Relaxed structures from a DFT study of atomic H adsorbed on Mo(110) precovered with 9.1 O per nm²

They can include metastable forms and reference structures, such as a clean host or a free molecule. Learned potentials proposed many of the starting structures, and made any amorphous part.

A slab (HMo100O16), relaxed in rev-vdW-DF2 with the first 50 atoms held:
117
Lattice="13.6343 0 0 -4.5448 12.8545 0 0 0 20" pbc="T T F"
Mo 0 0 6
Mo 2.727 0 6
Mo 5.454 0 6
Mo 8.181 0 6
Mo 10.907 0 6
Mo -0.909 2.571 6
Mo 1.818 2.571 6
Mo 4.545 2.571 6
Mo 7.272 2.571 6
Mo 9.998 2.571 6
Mo -1.818 5.142 6
Mo 0.909 5.142 6
Mo 3.636 5.142 6
Mo 6.363 5.142 6
Mo 9.089 5.142 6
Mo -2.727 7.713 6
Mo 0 7.713 6
Mo 2.727 7.713 6
Mo 5.454 7.713 6
Mo 8.181 7.713 6
Mo -3.636 10.284 6
Mo -0.909 10.284 6
Mo 1.818 10.284 6
Mo 4.545 10.284 6
Mo 7.272 10.284 6
Mo 0.909 1.286 8.226
Mo 3.636 1.286 8.226
Mo 6.363 1.286 8.226
Mo 9.089 1.286 8.226
Mo 11.816 1.286 8.226
Mo 0 3.856 8.226
Mo 2.727 3.856 8.226
Mo 5.454 3.856 8.226
Mo 8.181 3.856 8.226
Mo 10.907 3.856 8.226
Mo -0.909 6.427 8.226
Mo 1.818 6.427 8.226
Mo 4.545 6.427 8.226
Mo 7.272 6.427 8.226
Mo 9.999 6.427 8.226
Mo -1.818 8.998 8.226
Mo 0.909 8.998 8.226
Mo 3.636 8.998 8.226
Mo 6.363 8.998 8.226
Mo 9.089 8.998 8.226
Mo -2.727 11.569 8.226
Mo 0 11.569 8.226
Mo 2.727 11.569 8.226
Mo 5.454 11.569 8.226
Mo 8.181 11.569 8.226
Mo 13.618 0.013 10.447
Mo 7.274 2.567 10.422
Mo 12.712 2.572 10.44
Mo 6.345 5.153 10.447
Mo 2.75 7.714 10.448
Mo 5.447 7.714 10.449
Mo 1.798 10.308 10.43
Mo 4.542 10.263 10.412
Mo 7.266 10.251 10.43
Mo 3.639 12.839 10.422
Mo 2.72 0.021 10.489
Mo 5.454 0.017 10.477
Mo 9.993 2.539 10.481
Mo 1.818 2.601 10.463
Mo 4.56 2.583 10.478
Mo 3.659 5.144 10.457
Mo 9.08 5.128 10.505
Mo 0.904 5.166 10.489
Mo 11.808 5.153 10.475
Mo 0.008 7.736 10.451
Mo 8.161 7.705 10.483
Mo 10.892 7.72 10.462
Mo -0.939 10.314 10.495
Mo 9.984 10.283 10.467
Mo 6.356 12.826 10.485
Mo 1.776 6.433 12.648
Mo 7.27 6.415 12.641
Mo 3.589 9.021 12.552
Mo -1.873 9.064 12.645
Mo 2.772 11.52 12.593
Mo 8.155 11.476 12.585
Mo 5.455 11.587 12.635
Mo 6.407 1.214 12.653
Mo 3.586 1.298 12.717
Mo 9.085 1.317 12.669
Mo 11.919 1.298 12.689
Mo 0.899 1.482 12.673
Mo 10.967 3.732 12.693
Mo 5.484 3.789 12.66
Mo -0.041 3.917 12.659
Mo 2.701 3.888 12.705
Mo 8.136 3.87 12.675
Mo 10.038 6.412 12.659
Mo -0.979 6.588 12.746
Mo 0.901 8.979 12.675
Mo 6.285 9.029 12.663
Mo -0.022 11.559 12.734
Mo -2.798 11.758 12.709
Mo 4.519 6.398 12.783
Mo 9.025 8.993 12.816
O 13.535 0.031 13.739
O 10.498 0.322 13.803
O 5.122 2.165 13.845
O 9.51 2.918 13.849
O 1.299 4.816 13.847
O 11.452 5.383 13.822
O 8.61 5.509 13.813
O 4.876 8.077 13.825
H 2.416 9.846 13.786
O -3.223 10.024 13.828
O 1.51 12.409 13.838
O 2.271 2.266 13.921
O 4.165 4.766 13.874
O 0.465 7.355 13.884
O 7.622 8.05 13.854
O -0.439 9.884 13.858
O -1.348 12.513 13.915

A slab (HMo100O16), relaxed in rev-vdW-DF2 with the first 50 atoms held:
117
Lattice="13.6343 0 0 -4.5448 12.8545 0 0 0 20" pbc="T T F"
Mo 0 0 6
Mo 2.727 0 6
Mo 5.454 0 6
Mo 8.181 0 6
Mo 10.907 0 6
Mo -0.909 2.571 6
Mo 1.818 2.571 6
Mo 4.545 2.571 6
Mo 7.272 2.571 6
Mo 9.998 2.571 6
Mo -1.818 5.142 6
Mo 0.909 5.142 6
Mo 3.636 5.142 6
Mo 6.363 5.142 6
Mo 9.089 5.142 6
Mo -2.727 7.713 6
Mo 0 7.713 6
Mo 2.727 7.713 6
Mo 5.454 7.713 6
Mo 8.181 7.713 6
Mo -3.636 10.284 6
Mo -0.909 10.284 6
Mo 1.818 10.284 6
Mo 4.545 10.284 6
Mo 7.272 10.284 6
Mo 0.909 1.286 8.226
Mo 3.636 1.286 8.226
Mo 6.363 1.286 8.226
Mo 9.089 1.286 8.226
Mo 11.816 1.286 8.226
Mo 0 3.856 8.226
Mo 2.727 3.856 8.226
Mo 5.454 3.856 8.226
Mo 8.181 3.856 8.226
Mo 10.907 3.856 8.226
Mo -0.909 6.427 8.226
Mo 1.818 6.427 8.226
Mo 4.545 6.427 8.226
Mo 7.272 6.427 8.226
Mo 9.999 6.427 8.226
Mo -1.818 8.998 8.226
Mo 0.909 8.998 8.226
Mo 3.636 8.998 8.226
Mo 6.363 8.998 8.226
Mo 9.089 8.998 8.226
Mo -2.727 11.569 8.226
Mo 0 11.569 8.226
Mo 2.727 11.569 8.226
Mo 5.454 11.569 8.226
Mo 8.181 11.569 8.226
Mo 10.899 0 10.437
Mo 4.528 2.583 10.446
Mo 0.929 5.139 10.442
Mo -0.021 7.741 10.426
Mo 2.728 7.695 10.414
Mo 5.452 7.682 10.433
Mo 1.822 10.262 10.433
Mo 7.259 10.295 10.449
Mo 0.912 12.85 10.419
Mo 0.004 0.026 10.461
Mo 2.744 0.013 10.478
Mo -0.91 2.592 10.488
Mo 1.841 2.574 10.459
Mo 7.263 2.557 10.504
Mo 9.996 2.584 10.479
Mo 3.624 5.145 10.451
Mo 6.34 5.136 10.483
Mo 9.076 5.149 10.464
Mo -1.799 5.166 10.463
Mo 8.167 7.711 10.468
Mo 10.877 7.744 10.492
Mo -3.642 10.305 10.489
Mo -0.91 10.3 10.473
Mo 4.552 10.258 10.483
Mo 3.635 12.824 10.48
Mo 5.449 3.836 12.642
Mo 1.768 6.436 12.566
Mo 9.927 6.479 12.637
Mo 0.957 8.948 12.573
Mo 6.344 8.9 12.593
Mo 3.669 1.218 12.662
Mo 9.158 1.167 12.694
Mo 0.885 1.312 12.703
Mo 6.32 1.298 12.673
Mo 11.785 1.334 12.652
Mo 8.209 3.84 12.66
Mo -0.031 3.865 12.652
Mo -0.913 6.402 12.66
Mo 4.494 6.454 12.653
Mo -1.803 8.974 12.747
Mo 3.664 9.005 12.65
Mo 9.039 9.184 12.707
Mo 0.05 11.501 12.653
Mo -2.769 11.58 12.714
Mo 2.735 11.609 12.665
Mo 5.555 11.572 12.687
Mo 8.177 11.757 12.676
Mo 2.699 3.819 12.779
Mo 10.83 3.989 12.766
Mo 7.208 6.405 12.812
O 7.156 10.326 13.743
O 7.697 0.357 13.849
O -0.523 2.249 13.842
O 9.594 2.829 13.837
O 6.788 2.936 13.815
O 3.058 5.511 13.816
O -2.25 7.303 13.84
O 8.587 7.456 13.819
H 2.199 8.133 13.76
O -0.3 9.849 13.837
O 4.134 10.635 13.815
O -1.235 12.448 13.846
O 2.346 2.194 13.876
O -1.357 4.8 13.867
O 5.802 5.467 13.859
O -3.149 9.935 13.911
O -4.082 12.543 13.922

A slab (HMo100O16), relaxed in rev-vdW-DF2 with the first 50 atoms held:
117
Lattice="13.6343 0 0 -4.5448 12.8545 0 0 0 20" pbc="T T F"
Mo 0 0 6
Mo 2.727 0 6
Mo 5.454 0 6
Mo 8.181 0 6
Mo 10.907 0 6
Mo -0.909 2.571 6
Mo 1.818 2.571 6
Mo 4.545 2.571 6
Mo 7.272 2.571 6
Mo 9.998 2.571 6
Mo -1.818 5.142 6
Mo 0.909 5.142 6
Mo 3.636 5.142 6
Mo 6.363 5.142 6
Mo 9.089 5.142 6
Mo -2.727 7.713 6
Mo 0 7.713 6
Mo 2.727 7.713 6
Mo 5.454 7.713 6
Mo 8.181 7.713 6
Mo -3.636 10.284 6
Mo -0.909 10.284 6
Mo 1.818 10.284 6
Mo 4.545 10.284 6
Mo 7.272 10.284 6
Mo 0.909 1.286 8.226
Mo 3.636 1.286 8.226
Mo 6.363 1.286 8.226
Mo 9.089 1.286 8.226
Mo 11.816 1.286 8.226
Mo 0 3.856 8.226
Mo 2.727 3.856 8.226
Mo 5.454 3.856 8.226
Mo 8.181 3.856 8.226
Mo 10.907 3.856 8.226
Mo -0.909 6.427 8.226
Mo 1.818 6.427 8.226
Mo 4.545 6.427 8.226
Mo 7.272 6.427 8.226
Mo 9.999 6.427 8.226
Mo -1.818 8.998 8.226
Mo 0.909 8.998 8.226
Mo 3.636 8.998 8.226
Mo 6.363 8.998 8.226
Mo 9.089 8.998 8.226
Mo -2.727 11.569 8.226
Mo 0 11.569 8.226
Mo 2.727 11.569 8.226
Mo 5.454 11.569 8.226
Mo 8.181 11.569 8.226
Mo 5.441 0.014 10.445
Mo 10.924 0.005 10.444
Mo 9.988 2.582 10.443
Mo 12.725 2.553 10.419
Mo 11.81 5.135 10.416
Mo 10.893 7.717 10.413
Mo 9.98 10.294 10.421
Mo 9.083 12.851 10.399
Mo 8.177 0.015 10.463
Mo 1.812 2.55 10.481
Mo 4.53 2.566 10.471
Mo 7.252 2.596 10.501
Mo 0.902 5.128 10.497
Mo 3.628 5.159 10.46
Mo 6.355 5.158 10.489
Mo 9.09 5.155 10.475
Mo -0.033 7.702 10.471
Mo 2.714 7.719 10.452
Mo 5.468 7.725 10.466
Mo 8.193 7.721 10.477
Mo -0.92 10.273 10.49
Mo 1.804 10.284 10.476
Mo 4.544 10.294 10.49
Mo 7.286 10.289 10.459
Mo -1.846 12.843 10.483
Mo 11.84 1.237 12.552
Mo 10.956 3.788 12.595
Mo 10.021 6.35 12.647
Mo -0.965 6.513 12.65
Mo 8.162 11.52 12.65
Mo 0.003 11.612 12.617
Mo 9.093 1.232 12.684
Mo 6.342 1.329 12.67
Mo 0.84 1.355 12.663
Mo 2.749 3.836 12.675
Mo 8.184 3.833 12.738
Mo -0.059 3.935 12.663
Mo 5.427 3.968 12.712
Mo 7.208 6.418 12.72
Mo 1.838 6.475 12.666
Mo 4.495 6.538 12.738
Mo 9.114 8.929 12.662
Mo 6.327 9 12.705
Mo -1.896 9.072 12.659
Mo 3.591 9.056 12.651
Mo -2.814 11.648 12.652
Mo 5.417 11.558 12.66
Mo 2.634 11.695 12.708
Mo 3.669 1.302 12.8
Mo 0.932 8.945 12.792
H 10.625 2.096 13.739
O 2.226 0.402 13.836
O 1.292 2.97 13.829
O 9.701 4.69 13.84
O 3.2 5.441 13.85
O 0.382 5.581 13.809
O 8.738 7.305 13.842
O 7.794 9.941 13.845
O 4.979 9.95 13.845
O -1.39 10.728 13.786
O 7.772 2.16 13.871
O 5.01 2.29 13.885
O 6.834 4.767 13.918
O 5.874 7.377 13.922
O -0.534 8.124 13.855
O 2.213 10.027 13.861
O 4.101 12.469 13.879

A slab (Mo100O16), relaxed in rev-vdW-DF2 with the first 50 atoms held:
116
Lattice="13.6343 0 0 -4.5448 12.8545 0 0 0 20" pbc="T T F"
Mo 0 0 6
Mo 2.727 0 6
Mo 5.454 0 6
Mo 8.181 0 6
Mo 10.907 0 6
Mo -0.909 2.571 6
Mo 1.818 2.571 6
Mo 4.545 2.571 6
Mo 7.272 2.571 6
Mo 9.998 2.571 6
Mo -1.818 5.142 6
Mo 0.909 5.142 6
Mo 3.636 5.142 6
Mo 6.363 5.142 6
Mo 9.089 5.142 6
Mo -2.727 7.713 6
Mo 0 7.713 6
Mo 2.727 7.713 6
Mo 5.454 7.713 6
Mo 8.181 7.713 6
Mo -3.636 10.284 6
Mo -0.909 10.284 6
Mo 1.818 10.284 6
Mo 4.545 10.284 6
Mo 7.272 10.284 6
Mo 0.909 1.286 8.226
Mo 3.636 1.286 8.226
Mo 6.363 1.286 8.226
Mo 9.089 1.286 8.226
Mo 11.816 1.286 8.226
Mo 0 3.856 8.226
Mo 2.727 3.856 8.226
Mo 5.454 3.856 8.226
Mo 8.181 3.856 8.226
Mo 10.907 3.856 8.226
Mo -0.909 6.427 8.226
Mo 1.818 6.427 8.226
Mo 4.545 6.427 8.226
Mo 7.272 6.427 8.226
Mo 9.999 6.427 8.226
Mo -1.818 8.998 8.226
Mo 0.909 8.998 8.226
Mo 3.636 8.998 8.226
Mo 6.363 8.998 8.226
Mo 9.089 8.998 8.226
Mo -2.727 11.569 8.226
Mo 0 11.569 8.226
Mo 2.727 11.569 8.226
Mo 5.454 11.569 8.226
Mo 8.181 11.569 8.226
Mo 13.623 0.009 10.447
Mo 7.276 2.567 10.423
Mo 12.715 2.568 10.437
Mo 6.344 5.156 10.447
Mo 2.747 7.712 10.445
Mo 1.797 10.306 10.423
Mo 4.543 10.266 10.407
Mo 7.267 10.255 10.434
Mo 3.643 12.833 10.43
Mo 2.719 0.019 10.492
Mo 5.452 0.016 10.477
Mo 9.996 2.545 10.482
Mo 1.823 2.592 10.461
Mo 4.562 2.582 10.479
Mo 3.66 5.142 10.459
Mo 9.078 5.132 10.505
Mo -1.822 5.155 10.48
Mo 0.906 5.161 10.486
Mo 0.017 7.735 10.464
Mo 5.442 7.719 10.45
Mo 8.157 7.709 10.481
Mo 10.894 7.718 10.464
Mo -0.939 10.314 10.495
Mo 9.986 10.28 10.468
Mo 6.359 12.828 10.485
Mo 3.577 9.02 12.544
Mo -0.025 3.9 12.645
Mo 1.783 6.425 12.648
Mo 7.258 6.427 12.642
Mo -1.881 9.045 12.641
Mo 2.793 11.512 12.567
Mo 8.166 11.493 12.579
Mo 5.451 11.602 12.642
Mo 6.418 1.219 12.651
Mo 3.596 1.283 12.719
Mo 9.098 1.335 12.665
Mo 11.92 1.303 12.691
Mo 0.908 1.466 12.679
Mo 10.981 3.749 12.694
Mo 5.49 3.785 12.662
Mo 2.707 3.877 12.704
Mo 8.137 3.88 12.674
Mo 10.017 6.419 12.659
Mo 0.906 8.959 12.66
Mo 6.291 9.048 12.653
Mo 0.016 11.539 12.748
Mo -2.78 11.735 12.714
Mo 4.507 6.383 12.785
Mo -0.993 6.551 12.775
Mo 9.026 9.004 12.813
O 13.502 0.059 13.75
O 10.497 0.332 13.809
O 5.132 2.158 13.846
O 9.512 2.937 13.849
O 1.3 4.809 13.843
O 11.387 5.415 13.845
O 8.593 5.522 13.816
O 4.855 8.091 13.801
O -0.423 9.866 13.844
O -3.21 10.01 13.837
O 1.54 12.399 13.827
O 2.283 2.25 13.923
O 4.171 4.756 13.881
O 0.459 7.361 13.869
O 7.614 8.064 13.851
O -1.329 12.493 13.915
